Relaxed structures from a DFT study of these cases:
- off-center N on Mo's site in Mo (Im-3m)
- interstitial N in Mo (Im-3m)

They can include metastable forms and reference structures, such as a clean host or a free molecule. Learned potentials proposed many of the starting structures, and made any amorphous part.

A periodic cell (216 Mo and 1 N atoms), relaxed in r2SCAN:
217
Lattice="-9.4532 9.4532 9.4532 9.4532 -9.4532 9.4532 9.4532 9.4532 -9.4532" pbc="T T T"
Mo 7.883 7.883 -7.879
Mo 11.029 7.872 -7.849
Mo 7.872 11.029 -7.849
Mo 6.302 6.302 -6.302
Mo 9.452 6.297 -6.296
Mo 12.605 6.297 -6.296
Mo 9.43 9.43 -6.25
Mo 6.297 9.452 -6.296
Mo 6.297 12.605 -6.296
Mo 4.736 4.736 -4.738
Mo 7.879 4.725 -4.727
Mo 11.029 4.725 -4.724
Mo 14.178 4.725 -4.727
Mo 4.725 7.879 -4.727
Mo 7.868 7.868 -4.715
Mo 11.029 7.869 -4.701
Mo 4.725 11.029 -4.724
Mo 7.869 11.029 -4.701
Mo 4.725 14.178 -4.727
Mo 6.302 6.302 -3.151
Mo 9.451 6.294 -3.143
Mo 12.606 6.294 -3.143
Mo 9.446 9.446 -3.128
Mo 6.294 9.451 -3.143
Mo 6.294 12.606 -3.143
Mo 7.871 1.576 -1.575
Mo 11.029 1.576 -1.574
Mo 14.186 1.576 -1.575
Mo 4.721 4.721 -1.574
Mo 7.872 4.722 -1.574
Mo 11.029 4.721 -1.574
Mo 1.576 7.871 -1.575
Mo 4.722 7.872 -1.574
Mo 7.871 7.871 -1.571
Mo 11.029 7.871 -1.567
Mo 1.576 11.029 -1.574
Mo 4.721 11.029 -1.574
Mo 7.871 11.029 -1.567
Mo 1.576 14.186 -1.575
Mo 0.033 0.033 0
Mo 3.118 0.033 0
Mo 6.284 0.004 0
Mo 9.448 0.003 0
Mo 12.61 0.003 0
Mo 15.774 0.004 0
N 1.576 1.576 0
Mo 0.033 3.118 0
Mo 3.118 3.118 0
Mo 6.284 3.147 0
Mo 9.448 3.148 0
Mo 12.61 3.148 0
Mo 0.004 6.284 0
Mo 3.147 6.284 0
Mo 6.298 6.298 0
Mo 9.451 6.296 0
Mo 12.607 6.296 0
Mo 0.003 9.448 0
Mo 3.148 9.448 0
Mo 9.448 9.448 0
Mo 6.296 9.451 0
Mo 0.003 12.61 0
Mo 3.148 12.61 0
Mo 6.296 12.607 0
Mo 0.004 15.774 0
Mo 4.721 -1.57 1.574
Mo 7.872 -1.571 1.574
Mo 11.029 -1.57 1.574
Mo 14.185 -1.571 1.574
Mo 4.732 1.576 1.604
Mo 7.871 1.576 1.575
Mo 11.029 1.576 1.574
Mo 14.186 1.576 1.575
Mo -1.57 4.721 1.574
Mo 1.576 4.732 1.604
Mo 4.721 4.721 1.574
Mo 7.872 4.722 1.574
Mo 11.029 4.721 1.574
Mo -1.571 7.872 1.574
Mo 1.576 7.871 1.575
Mo 4.722 7.872 1.574
Mo 7.871 7.871 1.571
Mo 11.029 7.871 1.567
Mo -1.57 11.029 1.574
Mo 1.576 11.029 1.574
Mo 4.721 11.029 1.574
Mo 7.871 11.029 1.567
Mo -1.571 14.185 1.574
Mo 1.576 14.186 1.575
Mo 1.576 1.576 1.937
Mo 9.451 -3.143 3.143
Mo 12.606 -3.143 3.143
Mo 9.451 6.294 3.143
Mo 12.606 6.294 3.143
Mo 9.446 9.446 3.128
Mo -3.143 9.451 3.143
Mo 6.294 9.451 3.143
Mo -3.143 12.606 3.143
Mo 6.294 12.606 3.143
Mo 6.302 -3.151 3.151
Mo 3.174 -0.023 3.203
Mo 6.308 -0.001 3.157
Mo 9.453 0.003 3.15
Mo 12.604 0.003 3.15
Mo 9.453 3.148 3.15
Mo 12.604 3.148 3.15
Mo -0.023 3.174 3.203
Mo 3.174 3.174 3.203
Mo 6.308 3.152 3.157
Mo -3.151 6.302 3.151
Mo -0.001 6.308 3.157
Mo 3.152 6.308 3.157
Mo 6.302 6.302 3.151
Mo 0.003 9.453 3.15
Mo 3.148 9.453 3.15
Mo 0.003 12.604 3.15
Mo 3.148 12.604 3.15
Mo 7.868 -4.717 4.715
Mo 4.736 -1.585 4.738
Mo 7.879 -1.574 4.727
Mo 11.029 -1.574 4.724
Mo 7.879 1.576 4.729
Mo 11.029 1.576 4.727
Mo -1.585 4.736 4.738
Mo 4.736 4.736 4.738
Mo 7.879 4.725 4.727
Mo 11.029 4.725 4.724
Mo -4.717 7.868 4.715
Mo -1.574 7.879 4.727
Mo 1.576 7.879 4.729
Mo 4.725 7.879 4.727
Mo 7.868 7.868 4.715
Mo 11.029 7.869 4.701
Mo -1.574 11.029 4.724
Mo 1.576 11.029 4.727
Mo 4.725 11.029 4.724
Mo 7.869 11.029 4.701
Mo 1.576 1.576 4.848
Mo 4.735 1.576 4.752
Mo 1.576 4.735 4.752
Mo 6.302 -3.151 6.302
Mo 9.452 -3.146 6.296
Mo 12.605 -3.146 6.296
Mo 3.158 -0.007 6.326
Mo 6.31 -0.002 6.31
Mo 9.456 0 6.303
Mo 12.601 0 6.303
Mo -0.007 3.158 6.326
Mo 3.158 3.158 6.326
Mo 6.31 3.153 6.31
Mo 9.456 3.151 6.303
Mo 12.601 3.151 6.303
Mo -3.151 6.302 6.302
Mo -0.002 6.31 6.31
Mo 3.153 6.31 6.31
Mo 6.302 6.302 6.302
Mo 9.452 6.297 6.296
Mo 12.605 6.297 6.296
Mo 9.43 9.43 6.25
Mo -3.146 9.452 6.296
Mo 0 9.456 6.303
Mo 3.151 9.456 6.303
Mo 6.297 9.452 6.296
Mo -3.146 12.605 6.296
Mo 0 12.601 6.303
Mo 3.151 12.601 6.303
Mo 6.297 12.605 6.296
Mo 11.029 -4.721 7.849
Mo 11.029 7.872 7.849
Mo -4.721 11.029 7.849
Mo 7.872 11.029 7.849
Mo 4.732 -4.731 7.879
Mo 7.883 -4.732 7.879
Mo 4.734 -1.583 7.883
Mo 7.882 -1.581 7.879
Mo 1.576 1.576 7.906
Mo 4.733 1.576 7.887
Mo 7.883 1.576 7.879
Mo -4.731 4.732 7.879
Mo -1.583 4.734 7.883
Mo 1.576 4.733 7.887
Mo 4.734 4.734 7.883
Mo 7.882 4.732 7.879
Mo -4.732 7.883 7.879
Mo -1.581 7.882 7.879
Mo 1.576 7.883 7.879
Mo 4.732 7.882 7.879
Mo 7.883 7.883 7.879
Mo 6.321 -6.306 9.453
Mo 6.306 -3.155 9.453
Mo 3.156 -0.005 9.453
Mo 6.309 -0.003 9.453
Mo -0.005 3.156 9.453
Mo 3.156 3.156 9.453
Mo 6.309 3.154 9.453
Mo -6.306 6.321 9.453
Mo -3.155 6.306 9.453
Mo -0.003 6.309 9.453
Mo 3.154 6.309 9.453
Mo 6.306 6.306 9.453
Mo 4.732 -4.731 11.027
Mo 4.734 -1.583 11.024
Mo 1.576 1.576 11
Mo 4.733 1.576 11.02
Mo -4.731 4.732 11.027
Mo -1.583 4.734 11.024
Mo 1.576 4.733 11.02
Mo 4.734 4.734 11.024
Mo 3.158 -0.007 12.581
Mo -0.007 3.158 12.581
Mo 3.158 3.158 12.581
Mo 1.576 1.576 14.059
Mo 4.735 1.576 14.154
Mo 1.576 4.735 14.154
Mo 3.174 -0.023 15.703
Mo -0.023 3.174 15.703
Mo 3.174 3.174 15.703
Mo 1.576 1.576 16.97

A periodic cell (215 Mo and 1 N atoms), relaxed in r2SCAN:
216
Lattice="-9.4532 9.4532 9.4532 9.4532 -9.4532 9.4532 9.4532 9.4532 -9.4532" pbc="T T T"
Mo 6.31 6.31 -6.31
Mo 9.453 9.413 -6.305
Mo 6.312 9.452 -6.312
Mo 4.729 7.873 -4.729
Mo 7.877 7.872 -4.722
Mo 11.029 7.872 -4.722
Mo 4.734 11.02 -4.734
Mo 4.73 14.174 -4.73
Mo 3.156 6.308 -3.156
Mo 6.301 6.298 -3.156
Mo 9.453 6.299 -3.151
Mo 12.605 6.298 -3.156
Mo 3.155 9.462 -3.155
Mo 6.305 9.452 -3.155
Mo 9.453 9.451 -3.159
Mo 3.155 12.613 -3.155
Mo 3.14 3.144 -3.14
Mo 6.294 3.147 -3.147
Mo 9.453 3.149 -3.149
Mo 12.612 3.147 -3.147
Mo 4.702 1.573 -1.573
Mo 14.205 1.573 -1.573
Mo 1.592 4.745 -1.592
Mo 4.727 4.724 -1.573
Mo 7.876 4.722 -1.575
Mo 11.03 4.722 -1.575
Mo 14.179 4.724 -1.573
Mo 1.579 7.888 -1.579
Mo 4.73 7.88 -1.578
Mo 7.879 7.875 -1.576
Mo 11.027 7.875 -1.576
Mo 1.577 11.031 -1.577
Mo 4.73 11.03 -1.578
Mo 7.879 11.025 -1.583
Mo 1.575 14.171 -1.575
Mo 4.725 14.178 -1.575
Mo 1.575 17.316 -1.575
Mo 1.494 1.508 -1.494
Mo 9.453 -0.001 0
N 0 1.37 0
Mo 6.295 3.148 0
Mo 9.453 3.148 0
Mo 12.611 3.148 0
Mo 3.142 3.15 0
Mo 0 3.401 0
Mo 3.153 6.31 0
Mo 6.301 6.3 0
Mo 9.453 6.3 0
Mo 0 6.371 0
Mo 0 9.479 0
Mo 3.155 9.457 0
Mo 6.305 9.454 0
Mo 0 12.62 0
Mo 3.154 12.603 0
Mo 3.147 15.748 0
Mo 0 15.79 0
Mo -1.494 1.508 1.494
Mo 1.494 1.508 1.494
Mo 4.702 1.573 1.573
Mo 7.87 1.572 1.574
Mo 11.036 1.572 1.574
Mo 14.205 1.573 1.573
Mo -1.592 4.745 1.592
Mo 1.592 4.745 1.592
Mo 4.727 4.724 1.573
Mo 7.876 4.722 1.575
Mo 11.03 4.722 1.575
Mo 14.179 4.724 1.573
Mo -1.579 7.888 1.579
Mo 1.579 7.888 1.579
Mo 4.73 7.88 1.578
Mo 7.879 7.875 1.576
Mo 11.027 7.875 1.576
Mo -1.577 11.031 1.577
Mo 1.577 11.031 1.577
Mo 4.73 11.03 1.578
Mo 7.879 11.025 1.583
Mo -1.575 14.171 1.575
Mo 1.575 14.171 1.575
Mo 4.725 14.178 1.575
Mo -1.575 17.316 1.575
Mo 1.575 17.316 1.575
Mo 3.143 -3.143 3.143
Mo 3.141 -0.001 3.141
Mo 6.298 -0.002 3.148
Mo 9.453 0.001 3.148
Mo 12.609 -0.002 3.148
Mo -3.14 3.144 3.14
Mo 3.14 3.144 3.14
Mo 6.294 3.147 3.147
Mo 9.453 3.149 3.149
Mo 12.612 3.147 3.147
Mo 0 3.15 3.142
Mo 0 15.748 3.147
Mo 9.453 -3.153 3.152
Mo -3.156 6.308 3.156
Mo 0 6.31 3.153
Mo 3.156 6.308 3.156
Mo 6.301 6.298 3.156
Mo 9.453 6.299 3.151
Mo 12.605 6.298 3.156
Mo -3.155 9.462 3.155
Mo 0 9.457 3.155
Mo 3.155 9.462 3.155
Mo 6.305 9.452 3.155
Mo 9.453 9.451 3.159
Mo -3.155 12.613 3.155
Mo 0 12.603 3.154
Mo 3.155 12.613 3.155
Mo 4.724 -1.58 4.724
Mo 7.876 -1.574 4.723
Mo 11.031 -1.574 4.723
Mo -1.573 1.573 4.702
Mo 1.573 1.573 4.702
Mo 4.719 1.567 4.719
Mo 7.875 1.577 4.724
Mo 11.032 1.577 4.724
Mo -1.573 4.724 4.727
Mo 1.573 4.724 4.727
Mo 4.723 4.721 4.723
Mo 7.878 4.725 4.728
Mo 11.029 4.725 4.728
Mo -4.729 7.873 4.729
Mo -1.578 7.88 4.73
Mo 1.578 7.88 4.73
Mo 4.729 7.873 4.729
Mo 7.877 7.872 4.722
Mo 11.029 7.872 4.722
Mo -4.734 11.02 4.734
Mo -1.578 11.03 4.73
Mo 1.578 11.03 4.73
Mo 4.734 11.02 4.734
Mo -4.73 14.174 4.73
Mo -1.575 14.178 4.725
Mo 1.575 14.178 4.725
Mo 4.73 14.174 4.73
Mo 6.314 -6.31 6.314
Mo 9.453 -6.303 6.311
Mo 6.297 -3.145 6.297
Mo 9.453 -3.143 6.3
Mo 3.148 -0.002 6.298
Mo 6.298 0.009 6.298
Mo 9.453 0.004 6.299
Mo -3.147 3.147 6.294
Mo 0 3.148 6.295
Mo 3.147 3.147 6.294
Mo 9.453 3.15 6.3
Mo 6.299 3.16 6.299
Mo -6.31 6.31 6.31
Mo -3.156 6.298 6.301
Mo 0 6.3 6.301
Mo 3.156 6.298 6.301
Mo 6.31 6.31 6.31
Mo 9.453 6.295 6.306
Mo 9.453 9.413 6.305
Mo -6.312 9.452 6.312
Mo -3.155 9.452 6.305
Mo 0 9.454 6.305
Mo 3.155 9.452 6.305
Mo 6.312 9.452 6.312
Mo 7.861 -4.709 7.861
Mo 4.723 -1.574 7.876
Mo 7.875 -1.565 7.875
Mo 1.574 1.572 7.87
Mo 4.724 1.577 7.875
Mo 7.876 1.578 7.876
Mo -1.575 4.722 7.876
Mo 1.575 4.722 7.876
Mo 4.728 4.725 7.878
Mo 7.878 4.718 7.878
Mo -4.722 7.872 7.877
Mo -1.576 7.875 7.879
Mo 1.576 7.875 7.879
Mo 4.722 7.872 7.877
Mo 7.878 7.863 7.878
Mo -1.583 11.025 7.879
Mo 1.583 11.025 7.879
Mo 7.959 -7.945 7.959
Mo 6.311 -6.303 9.453
Mo 3.152 -3.153 9.453
Mo 6.3 -3.143 9.453
Mo 0 -0.001 9.453
Mo 3.148 0.001 9.453
Mo 6.299 0.004 9.453
Mo -3.149 3.149 9.453
Mo 0 3.148 9.453
Mo 3.149 3.149 9.453
Mo 6.3 3.149 9.453
Mo -3.151 6.299 9.453
Mo 0 6.3 9.453
Mo 3.151 6.299 9.453
Mo 6.306 6.295 9.453
Mo -6.305 9.413 9.453
Mo 6.305 9.413 9.453
Mo -3.159 9.451 9.453
Mo 3.159 9.451 9.453
Mo 4.723 -1.574 11.031
Mo 1.574 1.572 11.036
Mo 4.724 1.577 11.032
Mo -1.575 4.722 11.03
Mo 1.575 4.722 11.03
Mo 4.728 4.725 11.029
Mo -4.722 7.872 11.029
Mo -1.576 7.875 11.027
Mo 1.576 7.875 11.027
Mo 4.722 7.872 11.029
Mo 3.148 -0.002 12.609
Mo -3.147 3.147 12.612
Mo 0 3.148 12.611
Mo 3.147 3.147 12.612
Mo -3.156 6.298 12.605
Mo 3.156 6.298 12.605
Mo -1.573 1.573 14.205
Mo 1.573 1.573 14.205
Mo -1.573 4.724 14.179
Mo 1.573 4.724 14.179
